Relaxed structures: P21/c Ca3WO6(10-1) on I-43m Li3NbO4(110)

2 cells of Ca3WO6(10-1) on 2 of Li3NbO4(110), with [101] along [001]; the film is strained by +4.9% and +1.7% in the plane and −2.3% along its normal. The learned potential PET-MAD placed the film on the substrate, for up to three pairs of terminations. DFT then relaxed up to 6 Å on each side of the interface, with the rest of the substrate held and the rest of the film rigid, and the same atoms of each slab alone.

The interface (Ca42Li72Nb24O180W14), relaxed in r2SCAN+rVV10:
332
Lattice="4.8263 6.8254 0 -9.6526 6.8254 0 0 0 50.4" pbc="T T F"
O -1.834 5.027 6.682
O -4.298 6.767 6.685
O 2.942 6.767 6.685
O -4.248 11.852 6.682
Li -2.736 3.428 6.895
Li -5.501 5.383 6.901
Li 1.738 5.383 6.901
Li -5.149 10.254 6.895
Nb -3.019 5.96 7.701
Nb -5.432 12.786 7.701
O -4.184 4.314 7.919
O -6.598 11.14 7.919
O -1.822 2.509 8.191
Li -0.711 4.368 8.159
O -6.675 5.939 8.192
O 0.564 5.939 8.192
O -9.096 7.607 8.213
Li -5.293 7.61 8.162
O -1.857 7.607 8.213
Li 1.947 7.61 8.162
O -4.235 9.335 8.191
Li -3.124 11.193 8.159
Li -7.689 9.596 8.354
Li -0.45 9.596 8.354
Nb -0.687 1.913 9.537
O 0.563 3.337 9.495
Li -3.118 3.368 9.541
Li -5.438 5.006 9.543
Li 1.801 5.006 9.543
O -1.857 5.27 9.526
Nb -7.617 6.813 9.536
O -4.063 6.83 9.527
Nb -0.377 6.813 9.536
O 3.177 6.83 9.527
O -6.689 8.466 9.497
O 0.55 8.466 9.497
Nb -3.1 8.739 9.537
Li -5.531 10.193 9.541
O -1.85 10.163 9.495
O -4.27 12.095 9.526
O -9.1 7.604 10.894
O -1.86 7.604 10.894
O -1.738 2.503 10.979
Li 1.899 2.685 10.986
O -4.17 4.341 10.967
O 3.07 4.341 10.967
O -6.712 6.02 10.98
O 0.528 6.02 10.98
O -4.151 9.328 10.979
Li -0.514 9.51 10.986
Li -0.517 4.251 11.168
Nb -3.09 5.869 11.186
Nb 4.149 5.868 11.186
Li -5.475 7.756 11.167
Li 1.764 7.756 11.167
Li -2.93 11.076 11.168
Li -2.925 3.306 12.394
Li -5.561 5.17 12.394
O -1.847 5.163 12.406
Li 1.679 5.17 12.394
O -4.17 6.805 12.406
O 3.07 6.805 12.406
Li -5.338 10.132 12.394
O -4.26 11.988 12.406
Li -0.734 1.757 12.57
O 0.657 3.392 12.557
Li -7.751 6.719 12.57
Li -0.512 6.719 12.57
O -6.673 8.575 12.557
Li -3.147 8.583 12.57
O 0.566 8.575 12.557
O -1.756 10.218 12.557
Nb 1.733 2.45 13.77
Li -0.655 4.345 13.823
Li -5.338 7.656 13.823
Li 1.902 7.656 13.823
Nb -0.68 9.276 13.77
Li -3.069 11.17 13.823
O 0.657 0.929 13.98
O -1.88 2.591 14.015
O -6.583 5.917 14.015
O 0.657 5.917 14.015
Li -2.925 6.102 14.008
Li 4.315 6.102 14.008
O -1.757 7.754 13.98
O -4.293 9.417 14.015
O -4.276 4.191 14.089
O 2.963 4.191 14.089
Li -0.655 1.549 15.437
Nb -2.785 3.413 15.437
O 0.762 3.413 15.437
O -1.88 5.055 15.437
Nb -5.507 5.338 15.437
Nb 1.733 5.337 15.437
Li -7.974 6.724 15.437
O -4.26 6.738 15.437
Li -0.734 6.724 15.437
O 2.979 6.738 15.437
Li -3.069 8.374 15.437
O -6.689 8.682 15.437
O 0.55 8.682 15.437
Nb -5.198 10.238 15.437
O -1.651 10.238 15.437
O -4.293 11.881 15.437
O -4.276 4.191 16.785
O 2.963 4.191 16.785
O 0.657 0.929 16.895
O -1.88 2.591 16.86
O -6.583 5.917 16.86
O 0.657 5.917 16.86
Li -2.925 6.102 16.867
Li 4.315 6.102 16.867
O -1.757 7.754 16.895
O -4.293 9.417 16.86
Nb 1.733 2.45 17.104
Li -0.655 4.345 17.051
Li -5.338 7.656 17.051
Li 1.902 7.656 17.051
Nb -0.68 9.276 17.104
Li -3.069 11.17 17.051
Li -0.734 1.757 18.305
O 0.657 3.392 18.317
Li -7.751 6.719 18.305
Li -0.512 6.719 18.305
O -6.673 8.575 18.317
Li -3.147 8.583 18.305
O 0.566 8.575 18.317
O -1.756 10.218 18.317
Li -2.925 3.306 18.481
Li -5.561 5.17 18.481
O -1.847 5.163 18.468
Li 1.679 5.17 18.481
O -4.17 6.805 18.468
O 3.07 6.805 18.468
Li -5.338 10.132 18.481
O -4.26 11.988 18.468
Li -0.513 4.25 19.74
Nb -3.084 5.86 19.685
Nb 4.15 5.874 19.688
Li -5.467 7.764 19.698
Li 1.747 7.757 19.734
Li -2.93 11.069 19.694
O -1.73 2.493 19.938
Li 1.899 2.712 19.899
O -4.168 4.341 19.898
O 3.068 4.352 19.911
O -6.721 6.03 19.88
O 0.51 6.032 19.914
O -4.14 9.321 19.878
Li -0.488 9.524 19.901
O 0.547 0.783 19.985
O -1.873 7.601 19.968
Li -3.093 3.349 21.343
Li -5.471 5.003 21.341
Li 1.787 5.04 21.343
Nb -7.627 6.839 21.311
Nb -3.064 8.736 21.321
Li -5.497 10.171 21.301
O -4.273 12.088 21.338
Nb -0.672 1.918 21.389
O 0.579 3.339 21.403
O -1.87 5.275 21.355
O -4.094 6.816 21.368
Nb -0.405 6.823 21.366
O 3.19 6.819 21.393
O -6.693 8.485 21.372
O 0.536 8.471 21.391
O -1.831 10.171 21.369
O -6.684 5.949 22.638
O -4.226 9.328 22.622
Li -7.677 9.596 22.573
Li -0.455 9.582 22.597
Li -3.07 11.173 22.619
O -1.779 2.53 22.742
O 0.575 5.975 22.685
O -9.086 7.589 22.679
O -1.9 7.613 22.661
Li 1.939 7.614 22.749
Li -5.334 7.694 22.691
Li -0.702 4.436 22.789
O -4.093 4.266 22.851
O -6.565 11.149 22.939
Nb -3.222 5.92 23.125
Nb -5.416 12.704 23.153
Li -5.085 10.111 24.019
Li -2.658 3.448 24.096
Li 1.601 5.347 24.084
O -4.128 11.81 24.107
O -1.895 5.261 24.224
O -4.468 6.707 24.258
O 3.014 6.739 24.269
Li -6.396 6.041 24.423
O 0.766 5.174 25.703
O -5.082 9.428 25.671
O -2.549 2.947 25.862
O -7.299 6.643 25.936
Ca -1.082 6.519 26.098
O 0.035 8.672 26.305
Ca 2.094 7.158 26.354
Ca -4.797 7.411 26.48
Ca -3.416 10.614 26.465
Ca -0.334 3.388 26.601
Ca -6.644 10.661 26.569
O -4.917 12.457 26.661
W -4.01 3.48 26.914
W -8.697 7.114 27.007
O -5.714 4.244 27.08
O -3.171 5.207 27.089
O -8.067 8.929 27.143
O -0.774 1.155 27.341
O -3.025 8.592 27.665
O 2.162 5.365 27.987
O -0.278 6.631 28.332
O -5.024 10.293 28.461
O -3.596 2.89 28.553
O -8.18 6.547 28.617
O -0.427 4.07 28.777
O -5.286 7.562 28.777
Ca -0.864 8.695 29.187
Ca -6.282 5.409 29.277
W 0.857 5.461 29.321
W -3.995 8.93 29.277
Ca -5.555 12.443 29.278
Ca -1.598 2.026 29.412
Ca -2.465 5.278 29.414
Ca -7.294 8.667 29.549
O -2.626 10.211 29.832
O 2.107 6.855 29.988
O -2.874 7.539 30.172
O 1.83 4.043 30.264
O 0.241 1.333 30.497
O -4.529 4.826 30.506
O -0.185 5.77 30.903
O -5.011 9.183 30.903
O -2.289 3.373 31.126
O -7.116 6.786 31.126
O 0.092 8.928 31.424
O -4.734 12.341 31.424
Ca 0.001 3.652 31.915
Ca -4.825 7.065 31.915
W -3.958 3.788 32.028
W -8.784 7.201 32.028
Ca -1.543 7.199 32.03
Ca -6.369 10.611 32.03
Ca 1.74 7.333 32.146
Ca -3.086 10.746 32.146
O -3.177 5.472 32.633
O -8.003 8.885 32.633
O -0.797 0.791 32.934
O -5.624 4.204 32.934
O 1.926 5.217 33.157
O -2.9 8.63 33.157
O -3.356 2.869 33.597
O -8.182 6.282 33.597
O -0.085 6.917 33.823
O -4.911 10.329 33.823
O -0.47 4.184 34.121
O -5.296 7.597 34.121
Ca -0.585 9.168 34.61
Ca -5.412 12.581 34.61
Ca -1.557 2.067 34.726
Ca -6.384 5.479 34.726
W 0.859 5.479 34.725
W -3.967 8.892 34.725
Ca -2.525 5.203 34.837
Ca -7.351 8.616 34.837
O 2.188 6.777 35.33
O -2.638 10.19 35.33
O 1.804 4.042 35.625
O -3.022 7.454 35.625
O 0.246 1.268 35.854
O -4.581 4.681 35.854
O -0.206 5.741 36.292
O -5.032 9.154 36.292
O -2.31 3.344 36.515
O -7.136 6.757 36.515
O 0.071 8.899 36.814
O -4.755 12.312 36.814
Ca -0.019 3.623 37.305
Ca -4.846 7.036 37.305
W -3.978 3.759 37.418
W -8.804 7.172 37.418
Ca -1.564 7.169 37.419
Ca -6.39 10.582 37.419
Ca 1.72 7.304 37.535
Ca -3.106 10.717 37.535
O -3.197 5.443 38.022
O -8.024 8.856 38.022
O -0.818 0.762 38.323
O -5.644 4.175 38.323
O 1.906 5.188 38.547
O -2.921 8.601 38.547
O -3.345 2.772 38.941
O -8.171 6.184 38.941
O -0.123 6.892 39.181
O -4.949 10.304 39.181
O -0.483 4.14 39.524
O -5.309 7.553 39.524
Ca -0.577 9.097 39.97
Ca -5.404 12.51 39.97
Ca -1.553 2.081 40.132
Ca -6.379 5.493 40.132
W 0.853 5.483 40.128
W -3.974 8.895 40.128
Ca -2.385 5.427 40.209
Ca -7.212 8.84 40.209
O 2.195 6.761 40.702
O -2.631 10.174 40.702
O 0.325 0.955 40.95
O -4.501 4.368 40.95
O 1.816 4.097 41.019
O -3.01 7.51 41.019
O -0.331 5.762 41.584
O -5.157 9.175 41.584
O 0.213 8.776 42.28
O -4.613 12.189 42.28
O -2.188 2.922 42.389
O -7.014 6.335 42.389
W -3.915 3.776 42.562
W -8.741 7.188 42.562
Ca 0.156 3.873 42.88
O -3.018 5.39 42.911
Ca -4.67 7.286 42.88
Ca -1.566 7.356 42.905
O -7.844 8.802 42.911
Ca -6.392 10.769 42.905
Ca 2.094 7.254 42.95
Ca -2.732 10.667 42.95
O -0.391 0.667 43.748
O -5.217 4.08 43.748
O 1.663 5.223 43.688
O -3.163 8.636 43.688
